Relaxed structures: La4Si2Sb

In La4Si2Sb, one Si atom in 8 was replaced by Cu or Ge. All runs used one cell of 28 atoms, in which the atoms and the lattice relaxed.

La4Si2Sb (I-42d), relaxed in r2SCAN:
{"group": "I-42d", "cell": {"a": 9.494, "c": 9.437}, "sites": [["La", "16e", 0.0689, 0.6756, 0.9343], ["Sb", "4a", 0, 0, 0], ["Si", "8d", 0.127, 0.75, 0.625]]}

La4Si2Sb (I-42d), relaxed in PBEsol:
{"group": "I-42d", "cell": {"a": 9.3, "c": 9.29}, "sites": [["La", "16e", 0.0722, 0.6733, 0.9368], ["Sb", "4a", 0, 0, 0], ["Si", "8d", 0.1287, 0.75, 0.625]]}

La4Si2Sb (I-42d), relaxed in r2SCAN+SOC:
{"group": "I-42d", "cell": {"a": 9.493, "c": 9.433}, "sites": [["La", "16e", 0.0689, 0.6757, 0.9344], ["Sb", "4a", 0, 0, 0], ["Si", "8d", 0.127, 0.75, 0.625]]}

La4Si2Sb (I-42d), relaxed in HSE06:
{"group": "I-42d", "cell": {"a": 9.48, "c": 9.395}, "sites": [["La", "16e", 0.0676, 0.6764, 0.9339], ["Sb", "4a", 0, 0, 0], ["Si", "8d", 0.1274, 0.75, 0.625]]}

Cu substituting for Si in La4Si2Sb (I-42d), 1 in 8, relaxed in r2SCAN:
28
Lattice="0 0.0362 9.373 -9.5595 0 0 0 -9.4578 -0.0363" pbc="T T T"
La -3.06 -8.815 0.534
La -6.437 -0.702 0.594
Cu -5.93 -7.089 1.144
Si -3.546 -2.36 1.163
La -6.437 -4.018 1.731
La -3.06 -5.363 1.755
Sb -9.535 -4.723 2.331
La -8.953 -7.82 2.94
La -0.642 -1.653 2.947
Si -2.401 -8.227 3.457
Si -7.175 -1.18 3.51
La -5.483 -7.79 3.969
La -4.117 -1.623 4.053
Sb -4.784 -4.731 4.698
La -1.698 -5.356 5.294
La -7.872 -4.084 5.278
Si -8.368 -7.071 5.831
Si -1.234 -2.342 5.849
La -1.698 -8.785 6.367
La -7.872 -0.6 6.42
Sb -4.784 -9.411 6.964
La -4.117 -3.06 7.645
La -5.483 -6.352 7.693
Si -2.401 -5.914 8.205
Si -7.175 -3.504 8.188
La -8.953 -6.321 8.722
La -0.642 -3.031 8.751
Sb -9.535 -9.419 9.331

Cu substituting for Si in La4Si2Sb (I-42d), 1 in 8, relaxed in PBEsol:
28
Lattice="0 0.0235 9.2392 -9.3304 0 0 0 -9.2741 -0.0237" pbc="T T T"
La -3.005 -8.617 0.513
La -6.258 -0.751 0.572
Cu -5.841 -6.953 1.137
Si -3.435 -2.316 1.149
La -6.258 -3.88 1.726
La -3.005 -5.288 1.762
Sb -9.298 -4.651 2.305
La -8.711 -7.704 2.892
La -0.659 -1.61 2.879
Si -2.355 -8.062 3.413
Si -6.998 -1.189 3.463
La -5.381 -7.674 3.973
La -3.986 -1.59 4.024
Sb -4.672 -4.65 4.633
La -1.629 -5.29 5.202
La -7.711 -3.978 5.192
Si -8.137 -6.941 5.757
Si -1.218 -2.304 5.769
La -1.629 -8.591 6.311
La -7.711 -0.63 6.345
Sb -4.672 -9.232 6.88
La -5.381 -6.208 7.54
La -3.986 -3.017 7.513
Si -2.355 -5.82 8.1
Si -6.998 -3.418 8.075
La -8.711 -6.178 8.621
La -0.659 -2.998 8.658
Sb -9.298 -9.23 9.209

Cu substituting for Si in La4Si2Sb (I-42d), 1 in 8, relaxed in r2SCAN+SOC:
28
Lattice="0 0.038 9.3704 -9.5589 0 0 0 -9.4562 -0.0381" pbc="T T T"
La -3.06 -8.812 0.532
La -6.437 -0.703 0.596
Cu -5.926 -7.087 1.143
Si -3.547 -2.359 1.162
La -6.437 -4.015 1.728
La -3.06 -5.363 1.754
Sb -9.535 -4.721 2.329
La -8.95 -7.818 2.936
La -0.644 -1.653 2.946
Si -2.4 -8.223 3.455
Si -7.177 -1.179 3.51
La -5.482 -7.786 3.964
La -4.118 -1.621 4.052
Sb -4.784 -4.728 4.696
La -1.698 -5.355 5.291
La -7.87 -4.081 5.274
Si -8.367 -7.068 5.828
Si -1.235 -2.34 5.847
La -1.698 -8.782 6.365
La -7.87 -0.6 6.42
Sb -4.784 -9.409 6.96
La -4.118 -3.06 7.642
La -5.482 -6.351 7.692
Si -2.4 -5.913 8.201
Si -7.177 -3.501 8.184
La -8.95 -6.319 8.719
La -0.644 -3.027 8.748
Sb -9.535 -9.415 9.327

Cu substituting for Si in La4Si2Sb (I-42d), 1 in 8, relaxed in HSE06:
28
Lattice="0 0.0301 9.3367 -9.5425 0 0 0 -9.4595 -0.03" pbc="T T T"
La -3.032 -8.834 0.54
La -6.432 -0.719 0.597
Cu -5.92 -7.091 1.145
Si -3.53 -2.361 1.16
La -3.032 -5.348 1.75
La -6.432 -4.004 1.722
Sb -9.51 -4.731 2.322
La -8.97 -7.822 2.946
La -0.626 -1.673 2.939
Si -2.408 -8.222 3.451
Si -7.161 -1.182 3.498
La -5.462 -7.801 3.994
La -4.118 -1.633 4.035
Sb -4.777 -4.737 4.665
La -1.703 -5.348 5.288
La -7.852 -4.101 5.261
Si -8.342 -7.076 5.813
Si -1.242 -2.346 5.828
La -1.703 -8.804 6.338
La -7.852 -0.592 6.394
Sb -4.777 -9.415 6.961
La -5.462 -6.35 7.632
La -4.118 -3.059 7.62
Si -2.408 -5.929 8.175
Si -7.161 -3.51 8.158
La -8.97 -6.329 8.68
La -0.626 -3.02 8.717
Sb -9.51 -9.421 9.304

Ge substituting for Si in La4Si2Sb (I-42d), 1 in 8, relaxed in r2SCAN:
28
Lattice="0 -0.0031 9.4397 -9.5005 0 0 0 -9.5 0.0031" pbc="T T T"
Sb -9.498 0.001 0
La -3.074 -8.85 0.623
La -6.421 -0.666 0.621
Ge -5.963 -7.125 1.182
Si -3.543 -2.375 1.181
La -3.074 -5.401 1.742
La -6.421 -4.084 1.741
Sb -9.498 -4.751 2.361
La -8.857 -7.834 2.986
La -0.651 -1.671 2.982
Si -2.379 -8.294 3.543
Si -7.124 -1.207 3.541
La -5.403 -7.835 4.113
La -4.095 -1.669 4.1
Sb -4.75 -4.751 4.719
La -1.669 -5.405 5.344
La -7.832 -4.099 5.342
Si -8.294 -7.127 5.902
Si -1.205 -2.377 5.901
La -1.669 -8.849 6.461
La -7.832 -0.655 6.459
Sb -4.75 -0.003 7.083
La -5.403 -6.419 7.691
La -4.095 -3.084 7.702
Si -2.379 -5.959 8.262
Si -7.124 -3.547 8.261
La -8.857 -6.42 8.819
La -0.651 -3.083 8.819

Ge substituting for Si in La4Si2Sb (I-42d), 1 in 8, relaxed in PBEsol:
28
Lattice="0 -0.0035 9.292 -9.3099 0 0 0 -9.3064 0.0035" pbc="T T T"
Sb -9.306 0.001 0.001
La -3.03 -8.639 0.589
La -6.271 -0.687 0.588
Ge -5.859 -6.98 1.164
Si -3.453 -2.327 1.162
La -3.03 -5.321 1.739
La -6.271 -3.967 1.736
Sb -9.306 -4.655 2.324
La -8.651 -7.697 2.918
La -0.668 -1.617 2.912
Si -2.332 -8.109 3.488
Si -6.981 -1.198 3.486
La -5.325 -7.697 4.074
La -3.982 -1.613 4.058
Sb -4.655 -4.653 4.643
La -1.615 -5.326 5.237
La -7.696 -3.986 5.235
Si -8.114 -6.982 5.81
Si -1.197 -2.329 5.808
La -1.615 -8.638 6.383
La -7.696 -0.672 6.381
Sb -4.655 -0.005 6.973
La -5.325 -6.267 7.546
La -3.982 -3.045 7.559
Si -2.332 -5.855 8.132
Si -6.981 -3.459 8.13
La -8.651 -6.267 8.702
La -0.668 -3.041 8.704

Ge substituting for Si in La4Si2Sb (I-42d), 1 in 8, relaxed in r2SCAN+SOC:
28
Lattice="0 -0.0022 9.4344 -9.4988 0 0 0 -9.498 0.0022" pbc="T T T"
Sb -9.497 0 0.001
La -3.072 -8.847 0.621
La -6.421 -0.667 0.619
Ge -5.963 -7.124 1.181
Si -3.543 -2.375 1.18
La -3.072 -5.4 1.741
La -6.421 -4.083 1.74
Sb -9.497 -4.75 2.359
La -8.854 -7.831 2.982
La -0.652 -1.671 2.979
Si -2.378 -8.292 3.54
Si -7.123 -1.207 3.539
La -5.403 -7.832 4.111
La -4.093 -1.671 4.099
Sb -4.749 -4.75 4.715
La -1.67 -5.403 5.338
La -7.829 -4.097 5.337
Si -8.292 -7.125 5.898
Si -1.205 -2.376 5.897
La -1.67 -8.846 6.458
La -7.829 -0.655 6.457
Sb -4.749 -0.002 7.079
La -5.403 -6.417 7.686
La -4.093 -3.081 7.695
Si -2.378 -5.958 8.256
Si -7.123 -3.545 8.255
La -8.854 -6.418 8.814
La -0.652 -3.08 8.815

Ge substituting for Si in La4Si2Sb (I-42d), 1 in 8, relaxed in HSE06:
28
Lattice="0 -0.003 9.3975 -9.486 0 0 0 -9.4879 0.0029" pbc="T T T"
Sb -9.483 0 0.001
La -3.061 -8.85 0.623
La -6.419 -0.658 0.622
Ge -5.96 -7.116 1.177
Si -3.533 -2.372 1.175
La -3.061 -5.383 1.731
La -6.419 -4.087 1.729
Sb -9.483 -4.745 2.35
La -8.856 -7.817 2.976
La -0.639 -1.677 2.971
Si -2.375 -8.28 3.528
Si -7.113 -1.21 3.526
La -5.383 -7.818 4.094
La -4.1 -1.675 4.078
Sb -4.743 -4.744 4.697
La -1.674 -5.387 5.323
La -7.813 -4.104 5.321
Si -8.277 -7.118 5.876
Si -1.207 -2.374 5.874
La -1.674 -8.849 6.429
La -7.813 -0.643 6.427
Sb -4.743 -0.003 7.052
La -5.383 -6.417 7.657
La -4.1 -3.073 7.67
Si -2.375 -5.956 8.224
Si -7.113 -3.537 8.223
La -8.856 -6.419 8.776
La -0.639 -3.071 8.777
